Relaxed structures from a DFT study of EtCp adsorbed on Ni-terminated δ-Ni2Si(100) (axes b < a < c)

They can include metastable forms and reference structures, such as a clean host or a free molecule. Learned potentials proposed many of the starting structures, and made any amorphous part.

A slab (C7H9Ni48Si24), relaxed in rev-vdW-DF2 with the first 32 atoms held:
88
Lattice="10.2355 0 0 -0.551 10.2207 0 0 0 25" pbc="T T F"
Ni 0.311 1.679 6
Ni 7.85 4.234 6
Ni 5.154 6.789 6
Ni 2.457 9.344 6
Ni 4.737 0.949 6.646
Ni 2.041 3.504 6.646
Ni 9.58 6.059 6.646
Ni 6.883 8.614 6.646
Si 9.008 0.055 6.872
Si 6.311 2.61 6.872
Si 3.615 5.165 6.872
Si 0.918 7.72 6.872
Si 2.542 1.332 7.232
Si -0.155 3.887 7.232
Si 7.384 6.443 7.232
Si 4.687 8.998 7.232
Ni 8.507 2.226 7.459
Ni 5.81 4.782 7.459
Ni 3.114 7.337 7.459
Ni 0.417 9.892 7.459
Ni 6.777 0.401 8.104
Ni 4.081 2.956 8.104
Ni 1.384 5.511 8.104
Ni 8.923 8.067 8.104
Ni 0.762 2.154 8.508
Ni 8.3 4.709 8.508
Ni 5.604 7.264 8.508
Ni 2.907 9.819 8.508
Ni 9.268 0.329 9.154
Ni 6.571 2.884 9.154
Ni 3.874 5.439 9.154
Ni 1.178 7.994 9.154
Si 7.136 8.882 9.239
Si 4.986 1.234 9.35
Si 9.852 6.322 9.349
Si 2.301 3.778 9.352
Si 8.73 2.473 9.783
Si 6.036 5.019 9.792
Si 3.339 7.575 9.793
Si 0.65 10.127 9.784
Ni 2.773 1.581 9.943
Ni 0.082 4.132 9.943
Ni 7.628 6.686 9.873
Ni 4.916 9.253 9.879
Ni 4.5 3.403 10.542
Ni 1.81 5.956 10.544
Ni 7.149 0.871 10.574
Ni 9.372 8.464 10.574
Ni 7.891 4.277 11.049
Ni 0.337 1.706 11.056
Ni 5.189 6.826 11.068
Ni 2.494 9.383 11.052
Ni 6.866 8.594 11.433
Ni 4.738 0.91 11.596
Ni 2.021 3.483 11.583
Ni 9.543 6.06 11.595
Si 8.971 0.018 11.932
Ni 8.473 2.216 12.242
Ni 5.791 4.743 12.235
Si 7.364 6.447 12.173
Ni 3.082 7.314 12.245
Si 4.694 8.98 12.183
Ni 0.406 9.858 12.246
Si 2.53 1.315 12.271
Si 6.232 2.512 12.283
Si -0.171 3.877 12.271
Si 3.549 5.094 12.294
Si 0.83 7.636 12.282
Ni 4.043 2.916 12.904
Ni 1.347 5.471 12.906
Ni 6.871 0.292 13
Ni 8.812 8.153 13.001
H 5.192 7.147 14.402
C 8.205 0.293 14.674
C 8.748 9.509 14.67
H 8.395 1.334 14.938
H -0.464 9.788 14.923
C 8.155 8.237 14.968
C 6.438 9.81 14.958
C 6.739 8.412 15.094
H 7.005 5.583 15.175
H 6.067 0.038 15.334
H 8.692 7.358 15.328
C 5.735 7.349 15.356
C 6.294 6.03 15.888
H 5.483 5.304 16.036
H 4.957 7.747 16.03
H 6.812 6.17 16.849

A slab (C7H9Ni48Si24), relaxed in rev-vdW-DF2 with the first 32 atoms held:
88
Lattice="10.2355 0 0 -0.551 10.2207 0 0 0 25" pbc="T T F"
Ni 0.311 1.679 6
Ni 7.85 4.234 6
Ni 5.154 6.789 6
Ni 2.457 9.344 6
Ni 4.737 0.949 6.646
Ni 2.041 3.504 6.646
Ni 9.58 6.059 6.646
Ni 6.883 8.614 6.646
Si 9.008 0.055 6.872
Si 6.311 2.61 6.872
Si 3.615 5.165 6.872
Si 0.918 7.72 6.872
Si 2.542 1.332 7.232
Si -0.155 3.887 7.232
Si 7.384 6.443 7.232
Si 4.687 8.998 7.232
Ni 8.507 2.226 7.459
Ni 5.81 4.782 7.459
Ni 3.114 7.337 7.459
Ni 0.417 9.892 7.459
Ni 6.777 0.401 8.104
Ni 4.081 2.956 8.104
Ni 1.384 5.511 8.104
Ni 8.923 8.067 8.104
Ni 0.762 2.154 8.508
Ni 8.3 4.709 8.508
Ni 5.604 7.264 8.508
Ni 2.907 9.819 8.508
Ni 9.268 0.329 9.154
Ni 6.571 2.884 9.154
Ni 3.874 5.439 9.154
Ni 1.178 7.994 9.154
Si 4.993 1.224 9.303
Si 2.292 3.784 9.343
Si 7.147 8.883 9.329
Si 9.842 6.328 9.356
Si 8.754 2.489 9.701
Si 6.047 5.021 9.79
Si 3.352 7.587 9.786
Si 0.646 10.141 9.788
Ni 2.771 1.581 9.915
Ni 0.078 4.134 9.949
Ni 7.618 6.679 9.931
Ni 4.947 9.269 9.917
Ni 4.463 3.42 10.541
Ni 1.807 5.96 10.531
Ni 9.364 8.471 10.516
Ni 7.293 0.93 10.681
Ni 5.204 6.861 11.042
Ni 2.525 9.393 11.042
Ni 0.215 1.711 11.081
Ni 7.896 4.135 11.091
Ni 4.752 0.929 11.526
Ni 1.989 3.443 11.569
Ni 9.531 6.01 11.588
Ni 6.856 8.639 11.559
Si 8.969 0.026 12.103
Si 6.272 2.575 12.064
Si 2.531 1.296 12.236
Ni 5.772 4.785 12.195
Si 3.522 5.082 12.217
Ni 3.087 7.307 12.221
Si 4.668 8.993 12.249
Ni 0.412 9.841 12.176
Si -0.189 3.849 12.274
Si 7.358 6.444 12.26
Si 0.844 7.619 12.284
Ni 8.494 2.219 12.76
Ni 4.053 2.899 12.877
Ni 1.342 5.452 12.884
Ni 8.881 8.056 12.853
Ni 6.7 0.379 13.065
H 6.06 4.287 14.59
H 9.888 1.022 14.734
C 8.828 1.265 14.671
H 4.117 2.539 14.725
C 7.753 0.286 14.859
C 8.265 2.566 14.865
H 8.828 3.484 15.039
C 6.555 1.019 15.137
H 7.371 9.457 15.1
C 6.87 2.413 15.154
C 5.952 3.55 15.423
H 5.614 0.586 15.474
C 4.483 3.181 15.577
H 3.842 4.069 15.638
H 6.3 4.092 16.323
H 4.301 2.555 16.465

A slab (C7H9Ni48Si24), relaxed in rev-vdW-DF2 with the first 32 atoms held:
88
Lattice="10.2355 0 0 -0.551 10.2207 0 0 0 25" pbc="T T F"
Ni 0.311 1.679 6
Ni 7.85 4.234 6
Ni 5.154 6.789 6
Ni 2.457 9.344 6
Ni 4.737 0.949 6.646
Ni 2.041 3.504 6.646
Ni 9.58 6.059 6.646
Ni 6.883 8.614 6.646
Si 9.008 0.055 6.872
Si 6.311 2.61 6.872
Si 3.615 5.165 6.872
Si 0.918 7.72 6.872
Si 2.542 1.332 7.232
Si -0.155 3.887 7.232
Si 7.384 6.443 7.232
Si 4.687 8.998 7.232
Ni 8.507 2.226 7.459
Ni 5.81 4.782 7.459
Ni 3.114 7.337 7.459
Ni 0.417 9.892 7.459
Ni 6.777 0.401 8.104
Ni 4.081 2.956 8.104
Ni 1.384 5.511 8.104
Ni 8.923 8.067 8.104
Ni 0.762 2.154 8.508
Ni 8.3 4.709 8.508
Ni 5.604 7.264 8.508
Ni 2.907 9.819 8.508
Ni 9.268 0.329 9.154
Ni 6.571 2.884 9.154
Ni 3.874 5.439 9.154
Ni 1.178 7.994 9.154
Si 2.293 3.77 9.236
Si 7.143 8.89 9.348
Si 5.007 1.211 9.356
Si 9.828 6.343 9.355
Si 8.732 2.462 9.792
Si 6.042 5.017 9.777
Si 3.336 7.581 9.777
Si 0.64 10.128 9.792
Ni 2.781 1.579 9.885
Ni 0.078 4.139 9.886
Ni 7.614 6.693 9.935
Ni 4.925 9.24 9.94
Ni 7.198 0.846 10.542
Ni 9.344 8.511 10.541
Ni 4.531 3.346 10.587
Ni 1.749 5.983 10.585
Ni 7.898 4.28 11.034
Ni 2.5 9.397 11.033
Ni 0.34 1.707 11.081
Ni 5.194 6.83 11.054
Ni 2.033 3.496 11.427
Ni 4.69 0.94 11.604
Ni 9.575 6.011 11.603
Ni 6.875 8.608 11.58
Si 3.603 5.155 11.909
Si 2.507 1.332 12.185
Ni 8.459 2.214 12.242
Si -0.152 3.853 12.185
Ni 5.814 4.741 12.213
Ni 3.075 7.342 12.21
Ni 0.407 9.841 12.243
Si 6.204 2.518 12.271
Si 7.377 6.436 12.26
Si 0.833 7.605 12.284
Si 4.681 8.991 12.273
Si 8.405 10.219 12.3
Ni 6.744 0.364 12.907
Ni 8.886 8.03 12.905
Ni 3.897 3.044 13.002
Ni 1.488 5.342 13.001
H 4.745 6.905 14.578
C 2.675 3.103 14.712
C 1.614 4.14 14.718
H 2.453 2.077 15.006
C 3.913 3.768 14.999
H 0.595 3.895 15.018
H 6.485 5.113 15.001
C 2.254 5.392 14.99
C 3.663 5.168 15.136
H 4.832 3.278 15.323
H 1.753 6.3 15.329
C 4.667 6.227 15.453
C 6.055 5.712 15.821
H 6.741 6.55 16.009
H 4.263 6.862 16.263
H 6.027 5.082 16.723

A slab (C7H9Ni48Si24), relaxed in rev-vdW-DF2 with the first 32 atoms held:
88
Lattice="10.2355 0 0 -0.551 10.2207 0 0 0 25" pbc="T T F"
Ni 0.311 1.679 6
Ni 7.85 4.234 6
Ni 5.154 6.789 6
Ni 2.457 9.344 6
Ni 4.737 0.949 6.646
Ni 2.041 3.504 6.646
Ni 9.58 6.059 6.646
Ni 6.883 8.614 6.646
Si 9.008 0.055 6.872
Si 6.311 2.61 6.872
Si 3.615 5.165 6.872
Si 0.918 7.72 6.872
Si 2.542 1.332 7.232
Si -0.155 3.887 7.232
Si 7.384 6.443 7.232
Si 4.687 8.998 7.232
Ni 8.507 2.226 7.459
Ni 5.81 4.782 7.459
Ni 3.114 7.337 7.459
Ni 0.417 9.892 7.459
Ni 6.777 0.401 8.104
Ni 4.081 2.956 8.104
Ni 1.384 5.511 8.104
Ni 8.923 8.067 8.104
Ni 0.762 2.154 8.508
Ni 8.3 4.709 8.508
Ni 5.604 7.264 8.508
Ni 2.907 9.819 8.508
Ni 9.268 0.329 9.154
Ni 6.571 2.884 9.154
Ni 3.874 5.439 9.154
Ni 1.178 7.994 9.154
Si 7.135 8.881 9.236
Si 2.301 3.779 9.348
Si 4.986 1.232 9.355
Si 9.849 6.321 9.356
Si 8.73 2.471 9.777
Si 6.033 5.018 9.792
Si 3.338 7.572 9.792
Si 0.648 10.127 9.777
Ni 2.772 1.583 9.935
Ni 0.083 4.129 9.94
Ni 7.623 6.689 9.885
Ni 4.92 9.249 9.886
Ni 4.502 3.4 10.542
Ni 1.805 5.956 10.542
Ni 7.142 0.873 10.585
Ni 9.373 8.456 10.587
Ni 7.893 4.287 11.034
Ni 2.505 9.39 11.035
Ni 0.352 1.719 11.054
Ni 5.182 6.817 11.081
Ni 6.875 8.606 11.427
Ni 4.733 0.901 11.603
Ni 2.033 3.497 11.58
Ni 9.533 6.051 11.603
Si 8.996 0.045 11.909
Ni 8.468 2.231 12.21
Ni 5.8 4.731 12.243
Si 7.349 6.442 12.185
Ni 3.066 7.324 12.242
Si 4.69 8.964 12.186
Ni 0.42 9.852 12.212
Si 2.535 1.326 12.26
Si 6.227 2.495 12.283
Si -0.161 3.88 12.273
Si 3.562 5.109 12.3
Si 0.811 7.628 12.27
Ni 4.044 2.92 12.906
Ni 1.351 5.474 12.907
Ni 6.882 0.231 13.001
Ni 8.739 8.154 13.002
H 10.136 1.794 14.581
C 7.516 8.212 14.711
C 6.456 9.249 14.717
H 1.641 0.001 15.001
C 7.647 0.28 14.991
H 7.294 7.186 15.005
C 8.754 8.877 14.999
H 5.437 9.004 15.017
C 9.055 0.056 15.138
H 7.145 1.189 15.33
H 9.673 8.386 15.323
C 10.059 1.115 15.455
C 1.212 0.6 15.821
H 1.898 1.438 16.009
H 9.656 1.748 16.266
H 0.634 10.191 16.724

A slab (C7H9Ni48Si24), relaxed in rev-vdW-DF2 with the first 32 atoms held:
88
Lattice="10.2355 0 0 -0.551 10.2207 0 0 0 25" pbc="T T F"
Ni 0.311 1.679 6
Ni 7.85 4.234 6
Ni 5.154 6.789 6
Ni 2.457 9.344 6
Ni 4.737 0.949 6.646
Ni 2.041 3.504 6.646
Ni 9.58 6.059 6.646
Ni 6.883 8.614 6.646
Si 9.008 0.055 6.872
Si 6.311 2.61 6.872
Si 3.615 5.165 6.872
Si 0.918 7.72 6.872
Si 2.542 1.332 7.232
Si -0.155 3.887 7.232
Si 7.384 6.443 7.232
Si 4.687 8.998 7.232
Ni 8.507 2.226 7.459
Ni 5.81 4.782 7.459
Ni 3.114 7.337 7.459
Ni 0.417 9.892 7.459
Ni 6.777 0.401 8.104
Ni 4.081 2.956 8.104
Ni 1.384 5.511 8.104
Ni 8.923 8.067 8.104
Ni 0.762 2.154 8.508
Ni 8.3 4.709 8.508
Ni 5.604 7.264 8.508
Ni 2.907 9.819 8.508
Ni 9.268 0.329 9.154
Ni 6.571 2.884 9.154
Ni 3.874 5.439 9.154
Ni 1.178 7.994 9.154
Si 5.01 1.211 9.335
Si 2.283 3.766 9.263
Si 9.828 6.34 9.36
Si 7.146 8.889 9.368
Si 6.056 5.044 9.731
Si 3.37 7.606 9.715
Si 8.73 2.485 9.802
Si 0.661 10.125 9.806
Ni 2.791 1.581 9.887
Ni 0.081 4.146 9.934
Ni 7.623 6.69 9.96
Ni 4.93 9.253 9.951
Ni 7.21 0.838 10.531
Ni 9.33 8.521 10.533
Ni 4.61 3.368 10.599
Ni 1.775 6.085 10.589
Ni 0.334 1.699 11.049
Ni 5.166 6.811 11.014
Ni 7.737 4.274 11.116
Ni 2.51 9.22 11.138
Ni 2.015 3.458 11.484
Ni 4.683 0.95 11.577
Ni 9.575 5.991 11.605
Ni 6.858 8.579 11.601
Si 3.578 5.133 11.663
Si 2.485 1.277 12.17
Ni 8.475 2.19 12.229
Si 6.237 2.578 12.229
Si 0.883 7.623 12.212
Ni 0.381 9.836 12.239
Si -0.172 3.847 12.265
Si 7.365 6.406 12.289
Si 4.663 8.983 12.272
Si 8.384 10.19 12.32
Ni 5.663 4.815 12.549
Ni 3.204 7.198 12.6
Ni 6.724 0.381 12.879
Ni 1.476 5.369 12.946
Ni 8.908 8 12.89
Ni 3.938 2.995 12.981
H 4.183 2.037 14.445
C 4.728 5.141 14.441
C 4.136 6.483 14.42
C 2.72 6.353 14.636
C 3.645 4.197 14.682
H 4.723 7.364 14.675
C 2.399 4.942 14.752
H 5.712 4.978 14.898
H 2.088 7.15 15.028
C 3.85 2.814 15.24
H 1.775 2.157 15.277
H 1.523 4.566 15.284
C 2.645 2.204 15.948
H 4.748 2.821 15.882
H 2.871 1.18 16.275
H 2.372 2.796 16.834
